Relaxed surfaces of NbHf2Si2 (P4/mbm)

Miller indices refer to the conventional cell with roughly a = 6.8 Å, c = 3.7 Å. A slab's termination, or an adsorbate's site, needn't be the most stable one. Unless it was free, the lattice is the bulk crystal's, which may come from another functional.

A (211) slab (40 Hf, 20 Nb and 40 Si atoms), relaxed in r2SCAN:
100
Lattice="10.0724 0 0 -4.6151 14.5302 0 0 0 26.7743" pbc="T T F"
Nb 0.384 0.123 7.886
Si 3.287 3.026 8.343
Si 7.232 6.692 8.288
Si 6.017 10.272 8.321
Si -0.108 13.944 8.262
Hf -0.201 6.226 8.465
Hf 2.549 13.5 8.452
Si 8.318 1.463 8.743
Hf 4.97 5.269 8.72
Hf -2.375 12.493 8.692
Nb 7.813 4.11 8.782
Si 0.929 8.752 8.816
Hf 3.257 10.174 8.844
Nb 0.511 11.374 8.793
Si 4.933 12.359 8.821
Hf 0.523 2.92 8.889
Si 2.208 5.049 8.901
Hf 5.555 1.849 9.168
Hf -1.793 9.102 9.188
Nb 2.62 0.844 9.682
Nb 5.507 8.156 9.823
Hf 2.601 7.148 10.531
Hf 5.32 14.389 10.621
Si 7.202 0.316 10.738
Si -0.132 7.591 10.746
Si 6.059 3.922 10.759
Si -1.283 11.18 10.764
Nb 0.428 4.944 11.025
Hf 7.648 6.205 10.974
Nb 3.146 12.194 11.011
Hf 0.296 13.465 10.971
Hf 3.302 3.697 11.104
Hf 6.017 10.966 11.091
Si 4.892 5.975 11.316
Si 3.756 9.561 11.325
Si -2.441 13.224 11.329
Si 1.029 2.299 11.359
Hf 8.33 2.712 11.445
Hf 0.984 9.979 11.451
Nb 5.454 1.741 12.22
Nb -1.893 9.005 12.223
Hf 2.6 0.741 12.999
Hf 5.321 8.006 12.993
Si -0.148 1.144 13.104
Si -1.313 4.783 13.085
Si 2.577 8.398 13.075
Si 1.411 12.047 13.086
Hf 0.295 7.032 13.317
Hf 3.024 14.292 13.324
Nb 3.15 5.799 13.387
Nb 5.878 13.064 13.387
Hf 6.004 4.566 13.457
Hf -1.34 11.836 13.451
Si 3.723 3.2 13.7
Si 7.612 6.815 13.689
Si 6.447 10.454 13.67
Si 0.274 14.081 13.689
Hf 0.979 3.593 13.782
Hf 3.699 10.857 13.776
Nb 8.193 2.594 14.551
Nb 0.846 9.857 14.554
Hf 5.315 1.62 15.323
Hf -2.031 8.887 15.329
Si 2.544 2.037 15.449
Si 5.27 9.299 15.415
Si 4.125 12.904 15.445
Si 1.407 5.624 15.458
Hf 0.283 0.632 15.683
Nb 5.871 6.654 15.749
Hf 2.997 7.901 15.67
Hf -1.349 5.393 15.8
Hf 1.389 12.663 15.803
Nb -1.462 13.934 15.763
Si 7.582 0.419 16.01
Si 6.432 4.008 16.029
Si 0.241 7.677 16.015
Si -0.903 11.283 16.036
Hf 3.698 4.45 16.244
Hf -3.636 11.74 16.154
Nb 0.793 3.442 16.952
Nb 3.68 10.755 17.092
Hf 8.093 2.497 17.587
Hf 0.744 9.75 17.607
Hf 3.043 1.425 17.93
Si 4.092 6.549 17.873
Hf 5.777 8.678 17.885
Nb 5.789 0.225 17.981
Si 5.37 2.846 17.959
Nb -1.514 7.488 17.992
Si -2.018 10.135 18.031
Si -3.248 13.77 17.954
Hf 1.329 6.33 18.054
Hf 4.059 13.635 18.082
Hf 6.5 5.372 18.309
Hf -0.864 12.629 18.322
Si 3.013 8.572 18.431
Si 0.282 1.326 18.454
Si -0.933 4.906 18.486
Si 1.793 12.185 18.512
Nb 5.916 11.476 18.888

A (211) slab (20 Hf, 10 Nb and 20 Si atoms), relaxed in r2SCAN with the first 17 atoms held:
50
Lattice="7.7606 0 0 -3.5414 9.4292 0 0 0 26.0102" pbc="T T F"
Nb 2.448 6.749 11.446
Hf 4.385 4.419 12.21
Si 4.966 1.7 12.327
Si -1.57 8.77 12.329
Hf 7.048 0.04 12.56
Nb -0.546 3.159 12.623
Hf -0.381 6.279 12.686
Si 1.701 4.618 12.919
Si 4.696 6.978 12.917
Hf 2.282 1.899 13.036
Nb 0.678 8.999 13.8
Hf 2.614 6.669 14.565
Si 0.201 1.59 14.684
Si 3.196 3.95 14.682
Hf 5.277 2.29 14.915
Nb 5.443 5.409 14.978
Hf -2.151 8.528 15.04
Si 4.95 6.669 7.525
Si 2.016 4.262 7.57
Hf -3.314 9.308 7.704
Si 5.225 0.04 8.05
Hf -0.682 5.044 7.952
Nb -0.621 8.141 8.029
Hf 3.099 1.735 8.089
Si 0.504 2.535 8.143
Hf 2.31 6.794 8.42
Nb 4.188 4.537 9.058
Hf 6.144 2.169 9.77
Si 0.186 6.54 9.992
Si 3.149 8.887 9.979
Hf -2.506 7.232 10.213
Nb 1.221 0.911 10.264
Hf 1.379 4.038 10.34
Si -1.319 4.732 10.549
Si 3.479 2.402 10.573
Hf 0.516 9.091 10.685
Si -0.042 6.869 15.27
Si 2.917 9.207 15.258
Hf 0.496 4.158 15.388
Nb 2.379 1.928 16.34
Hf 0.8 8.94 16.852
Hf 3.603 4.628 17.145
Si 6.228 3.799 17.185
Nb 3.725 7.618 17.235
Hf -0.448 1.259 17.319
Si 1.426 6.23 17.274
Hf -1.322 6.438 17.558
Si 4.656 2.05 17.676
Si -1.835 9.084 17.745
Nb 0.925 3.76 18.126

A (201) slab (20 Hf, 10 Nb and 20 Si atoms), relaxed in r2SCAN:
50
Lattice="6.818 0 0 0 10.0724 0 0 0 26.2893" pbc="T T F"
Si 4.309 3.326 7.455
Si 5.918 8.362 7.455
Hf 4.604 0.541 7.901
Hf 5.623 5.577 7.901
Nb 6.77 2.808 8.249
Nb 3.457 7.845 8.249
Si 2.524 2.188 8.593
Hf 2.214 4.901 8.562
Si 0.885 7.224 8.593
Hf 1.195 9.937 8.562
Si 5.985 1.036 10.035
Si 4.242 6.072 10.035
Hf 4.577 3.287 10.28
Hf 5.65 8.324 10.28
Nb 3.407 0.417 10.606
Nb 0.002 5.453 10.606
Hf 1.223 2.605 10.999
Hf 2.186 7.641 10.999
Si 2.557 4.896 11.271
Si 0.852 9.932 11.271
Si 5.971 3.728 12.517
Si 4.256 8.764 12.517
Hf 5.634 0.974 12.778
Hf 4.593 6.01 12.778
Nb 3.409 3.15 13.145
Nb 0 8.186 13.145
Hf 2.225 0.29 13.512
Hf 1.184 5.326 13.512
Si 0.847 2.571 13.772
Si 2.562 7.608 13.772
Si 4.261 1.403 15.018
Si 5.966 6.439 15.018
Hf 5.595 3.694 15.291
Hf 4.632 8.73 15.291
Nb 6.816 0.846 15.684
Nb 3.411 5.882 15.684
Hf 2.241 3.012 16.009
Hf 1.168 8.048 16.009
Si 2.576 0.227 16.255
Si 0.833 5.264 16.255
Hf 4.604 1.399 17.727
Si 4.294 4.111 17.696
Hf 5.623 6.435 17.727
Si 5.933 9.147 17.696
Nb 0.048 3.491 18.041
Nb 3.361 8.527 18.041
Hf 1.195 0.722 18.389
Hf 2.214 5.758 18.389
Si 2.509 2.973 18.834
Si 0.9 8.009 18.834

A (111) slab (32 Hf, 16 Nb and 32 Si atoms), relaxed in r2SCAN:
80
Lattice="9.6421 0 0 0 12.163 0 0 0 26.7548" pbc="T T F"
Si 1.249 10.3 7.544
Si 3.572 10.3 7.544
Hf 2.411 0.557 8.082
Si 2.411 3.292 8.138
Hf 7.232 6.765 8.126
Si 7.232 9.399 8.206
Nb 0.054 2.337 9.043
Nb 4.767 2.337 9.043
Nb 4.867 8.415 8.99
Nb 9.596 8.415 8.99
Hf 5.505 11.376 9.007
Hf 8.958 11.376 9.007
Hf 0.695 5.231 9.091
Hf 4.126 5.231 9.091
Si 7.232 1.352 9.441
Si 2.411 7.364 9.504
Hf 7.232 4.009 10.02
Hf 2.411 10.033 10.064
Si 1.204 0.379 10.466
Si 3.617 0.379 10.466
Si 6.022 6.469 10.461
Si 8.441 6.469 10.461
Hf 2.411 2.856 10.878
Hf 7.232 8.936 10.906
Si 7.232 11.612 11.142
Si 2.411 5.524 11.165
Hf 5.557 1.504 11.884
Hf 8.907 1.504 11.884
Nb 4.825 4.529 11.898
Nb 9.639 4.529 11.898
Hf 0.734 7.571 11.916
Hf 4.087 7.571 11.916
Nb 0.003 10.61 11.909
Nb 4.818 10.61 11.909
Si 7.232 3.577 12.637
Si 2.411 9.644 12.671
Hf 7.232 6.236 12.949
Hf 2.411 0.145 12.959
Si 1.202 2.606 13.371
Si 3.619 2.606 13.371
Si 6.023 8.692 13.384
Si 8.44 8.692 13.384
Hf 2.411 5.062 13.806
Hf 7.232 11.154 13.795
Si 7.232 1.654 14.083
Si 2.411 7.721 14.118
Nb 4.824 0.688 14.846
Nb 9.639 0.688 14.846
Hf 5.555 3.728 14.838
Hf 8.908 3.728 14.838
Nb 0.004 6.77 14.856
Nb 4.817 6.77 14.856
Hf 0.735 9.794 14.871
Hf 4.086 9.794 14.871
Si 7.232 5.774 15.59
Si 2.411 11.85 15.613
Hf 2.411 2.363 15.849
Hf 7.232 8.442 15.876
Si 1.201 4.829 16.293
Si 3.62 4.829 16.293
Si 6.025 10.919 16.289
Si 8.438 10.919 16.289
Hf 7.232 1.265 16.69
Hf 2.411 7.289 16.734
Si 7.232 3.934 17.251
Si 2.411 9.946 17.314
Hf 5.516 6.068 17.664
Hf 8.947 6.068 17.664
Nb 4.875 8.961 17.711
Nb 9.588 8.961 17.711
Hf 0.684 12.085 17.747
Hf 4.137 12.085 17.747
Nb 0.046 2.883 17.764
Nb 4.775 2.883 17.764
Si 2.411 1.899 18.549
Hf 2.411 4.533 18.629
Si 7.232 8.006 18.617
Hf 7.232 10.741 18.673
Si 6.07 0.998 19.211
Si 8.393 0.998 19.211

A (100) slab (16 Hf, 8 Nb and 16 Si atoms), relaxed in r2SCAN:
40
Lattice="3.707 0 0 0 13.636 0 0 0 28.636" pbc="T T F"
Nb 0 10.232 7.693
Si 0 12.74 8.232
Si 0 6.115 8.336
Hf 1.853 8.007 8.692
Hf 1.853 0.945 8.864
Hf 1.853 4.685 9.668
Hf 1.853 11.373 9.695
Si 0 2.543 9.972
Si 0 9.345 10.075
Nb 0 6.827 10.944
Nb 0 13.632 10.917
Si 0 4.26 11.689
Si 0 11.065 11.78
Hf 1.853 2.231 12.082
Hf 1.853 9.03 12.115
Hf 1.853 5.607 13.107
Hf 1.853 12.436 13.126
Si 0 0.855 13.462
Si 0 7.677 13.481
Nb 0 3.413 14.28
Nb 0 10.223 14.356
Si 0 5.959 15.155
Si 0 12.781 15.174
Hf 1.853 1.2 15.51
Hf 1.853 8.029 15.529
Hf 1.853 4.606 16.521
Hf 1.853 11.405 16.554
Si 0 2.571 16.856
Si 0 9.376 16.947
Nb 0 0.004 17.719
Nb 0 6.809 17.692
Si 0 4.291 18.561
Si 0 11.093 18.664
Hf 1.853 2.263 18.941
Hf 1.853 8.951 18.968
Hf 1.853 12.691 19.772
Hf 1.853 5.629 19.944
Si 0 7.521 20.3
Si 0 0.896 20.404
Nb 0 3.404 20.943

A (221) slab (24 Hf, 12 Nb and 24 Si atoms), relaxed in r2SCAN with the first 24 atoms held:
60
Lattice="9.6421 0 0 4.8211 8.8436 0 0 0 27.129" pbc="T T F"
Si 7.232 4.246 11.542
Hf 5.539 6.455 11.544
Hf 8.924 6.455 11.544
Si 7.232 8.665 11.546
Hf 7.232 1.642 12.146
Nb 4.821 3.587 12.554
Nb 9.642 3.587 12.554
Si 10.85 8.009 12.554
Si 13.256 8.009 12.554
Hf 12.053 5.533 12.962
Hf 0.718 0.719 13.565
Hf 4.103 0.719 13.565
Si 2.411 2.929 13.566
Si 7.232 7.353 13.563
Hf 7.232 4.75 14.167
Si 6.029 2.273 14.575
Si 8.434 2.273 14.575
Nb 4.821 6.695 14.575
Nb 9.642 6.695 14.575
Hf 12.053 8.64 14.983
Si 2.411 1.617 15.583
Hf 4.103 3.827 15.585
Hf 10.36 3.827 15.585
Si 12.053 6.037 15.587
Si 12.053 6.832 7.384
Hf 5.561 0.043 7.787
Hf 8.902 0.043 7.787
Hf 2.411 4.312 8.252
Si 1.218 1.798 8.43
Si 3.603 1.798 8.43
Nb 4.776 6.269 8.581
Nb 9.687 6.269 8.581
Hf 7.232 8.175 8.975
Si 7.232 5.489 9.324
Si 7.232 1.217 9.465
Hf 5.496 3.324 9.606
Hf 8.967 3.324 9.606
Hf 12.053 7.4 10.127
Nb 4.813 0.472 10.538
Nb 9.65 0.472 10.538
Si 3.616 4.93 10.552
Si 10.848 4.93 10.552
Hf 2.411 2.441 10.928
Hf 7.232 7.851 16.161
Si 6.011 5.373 16.578
Si 8.452 5.373 16.578
Nb 4.821 1.015 16.699
Nb 9.642 1.015 16.699
Hf 7.232 2.876 16.993
Hf 4.126 6.975 17.547
Hf 10.337 6.975 17.547
Si 7.232 0.225 17.689
Si 12.053 4.805 17.873
Hf 2.411 2.102 18.104
Nb 4.928 3.939 18.492
Nb 9.535 3.939 18.492
Si 6.043 8.519 18.637
Si 8.421 8.519 18.637
Hf 7.232 6.046 18.87
Si 7.232 3.53 19.609

A (210) slab (32 Hf, 16 Nb and 32 Si atoms), relaxed in r2SCAN:
80
Lattice="3.707 0 0 0 30.491 0 0 0 27.3584" pbc="T T F"
Hf 1.853 0.875 7.655
Nb 0 3.172 7.757
Hf 1.853 5.516 7.919
Hf 1.853 27.507 8.322
Hf 1.853 12.134 8.4
Si 0 25.555 8.517
Si 0 29.469 8.643
Si 0 10.196 8.737
Si 0 14.018 8.653
Nb 0 7.544 9.189
Nb 0 22.905 9.153
Si 0 20.252 9.295
Si 0 16.315 9.392
Si 0 1.239 9.557
Si 0 4.959 9.657
Hf 1.853 18.19 9.998
Hf 1.853 2.999 10.247
Hf 1.853 24.94 10.425
Hf 1.853 9.617 10.633
Hf 1.853 14.69 10.616
Nb 0 27.511 10.575
Nb 0 12.132 10.709
Hf 1.853 30.051 10.719
Hf 1.853 21.459 11.03
Hf 1.853 6.157 11.304
Si 0 19.452 11.6
Si 0 23.265 11.678
Si 0 4.198 11.931
Si 0 7.971 11.853
Nb 0 16.768 12.079
Nb 0 1.531 12.241
Si 0 25.557 12.431
Si 0 14.098 12.512
Si 0 29.374 12.547
Si 0 10.249 12.623
Hf 1.853 27.379 13.086
Hf 1.853 12.104 13.182
Hf 1.853 18.87 13.479
Nb 0 21.334 13.557
Hf 1.853 23.875 13.635
Hf 1.853 3.567 13.724
Nb 0 6.107 13.801
Hf 1.853 8.572 13.88
Hf 1.853 15.338 14.176
Hf 1.853 0.063 14.272
Si 0 17.193 14.735
Si 0 13.344 14.846
Si 0 28.558 14.811
Si 0 1.885 14.927
Nb 0 25.911 15.117
Nb 0 10.674 15.279
Si 0 23.244 15.427
Si 0 19.471 15.505
Si 0 4.177 15.68
Si 0 7.989 15.758
Hf 1.853 21.285 16.054
Hf 1.853 5.983 16.328
Nb 0 15.31 16.649
Hf 1.853 27.882 16.639
Hf 1.853 12.752 16.742
Hf 1.853 17.825 16.726
Nb 0 30.422 16.783
Hf 1.853 2.502 16.934
Hf 1.853 24.443 17.111
Hf 1.853 9.252 17.361
Si 0 22.483 17.701
Si 0 26.203 17.802
Si 0 11.127 17.966
Si 0 7.19 18.063
Nb 0 4.537 18.205
Nb 0 19.898 18.169
Si 0 17.246 18.622
Si 0 13.424 18.706
Si 0 28.464 18.715
Si 0 1.887 18.841
Hf 1.853 15.308 18.958
Hf 1.853 30.426 19.036
Hf 1.853 21.926 19.439
Nb 0 24.27 19.602
Hf 1.853 26.567 19.704

A (310) slab (20 Hf, 10 Nb and 20 Si atoms), relaxed in r2SCAN:
50
Lattice="3.707 0 0 0 21.5604 0 0 0 24.7043" pbc="T T F"
Si 0 19.22 7.566
Hf 1.853 12.868 7.715
Si 0 6.961 7.884
Hf 1.853 8.927 7.916
Si 0 1.635 7.965
Nb 0 15.102 8.103
Nb 0 4.259 8.179
Hf 1.853 21.048 8.37
Si 0 10.841 8.46
Hf 1.853 17.562 8.522
Hf 1.853 6.117 9.706
Si 0 12.98 9.655
Hf 1.853 2.595 9.853
Si 0 0.54 10.143
Nb 0 8.642 10.146
Si 0 16.697 10.238
Nb 0 19.394 10.247
Hf 1.853 11.154 10.581
Hf 1.853 14.667 10.555
Si 0 4.294 10.744
Si 0 6.465 11.777
Hf 1.853 21.242 11.906
Hf 1.853 17.655 12.094
Si 0 10.258 12.305
Nb 0 2.156 12.352
Nb 0 12.936 12.352
Si 0 15.615 12.399
Hf 1.853 8.218 12.61
Hf 1.853 4.63 12.799
Si 0 19.407 12.927
Si 0 0.018 13.96
Hf 1.853 11.206 14.149
Hf 1.853 14.719 14.123
Nb 0 6.479 14.457
Si 0 9.175 14.467
Si 0 3.772 14.561
Nb 0 17.231 14.558
Hf 1.853 1.717 14.852
Si 0 12.893 15.049
Hf 1.853 19.756 14.999
Hf 1.853 8.31 16.183
Si 0 15.032 16.245
Hf 1.853 4.824 16.334
Nb 0 0.053 16.525
Nb 0 10.77 16.601
Si 0 2.677 16.739
Hf 1.853 16.945 16.788
Si 0 18.912 16.821
Hf 1.853 13.005 16.99
Si 0 6.652 17.138

A (301) slab (24 Hf, 12 Nb and 24 Si atoms), relaxed in r2SCAN with the first 23 atoms held:
60
Lattice="6.818 0 0 0 13.0446 0 0 0 26.5737" pbc="T T F"
Hf 1.197 6.745 11.324
Hf 5.621 2.333 11.427
Nb 3.409 4.539 11.375
Si 4.26 0.041 11.619
Si 0.851 4.094 12.1
Hf 2.212 1.802 12.292
Nb 0 12.641 12.344
Hf 4.606 10.436 12.395
Si 5.967 8.144 12.587
Si 2.558 12.197 13.069
Nb 3.409 7.699 13.313
Hf 1.197 9.905 13.261
Hf 5.621 5.494 13.364
Si 4.26 3.202 13.556
Si 0.851 7.255 14.038
Hf 2.212 4.963 14.23
Hf 4.606 0.552 14.333
Nb 0 2.757 14.281
Si 5.967 11.304 14.525
Si 2.558 2.313 15.007
Hf 1.197 0.021 15.199
Hf 5.621 8.654 15.302
Nb 3.409 10.86 15.25
Si 4.303 6.827 7.707
Hf 5.659 9.11 7.763
Nb 3.354 11.478 7.832
Si 0.842 10.866 8.076
Hf 2.192 8.567 8.492
Nb 6.751 6.425 8.568
Si 5.925 1.854 8.659
Hf 4.593 4.145 8.676
Si 2.51 5.895 9.034
Nb 3.465 1.314 9.422
Hf 1.195 3.589 9.446
Hf 5.662 12.201 9.526
Si 4.236 9.97 9.72
Si 0.855 0.981 10.069
Hf 2.198 11.698 10.346
Nb 6.809 9.453 10.41
Hf 4.563 7.285 10.483
Si 5.98 5.024 10.667
Si 2.549 9.042 11.147
Si 4.265 6.35 15.489
Si 0.848 10.381 15.954
Hf 2.258 8.115 16.131
Nb 0.007 5.95 16.177
Hf 4.624 3.709 16.287
Si 5.942 1.383 16.577
Si 2.566 5.454 16.935
Nb 3.37 0.852 17.083
Hf 1.105 3.184 17.078
Hf 5.633 11.801 17.188
Si 4.308 9.494 17.573
Hf 2.26 11.271 17.941
Si 0.911 0.511 17.977
Nb 0.059 8.972 18.04
Hf 4.673 6.826 18.137
Si 6.063 4.559 18.468
Hf 1.048 6.423 18.834
Si 2.528 8.607 18.933
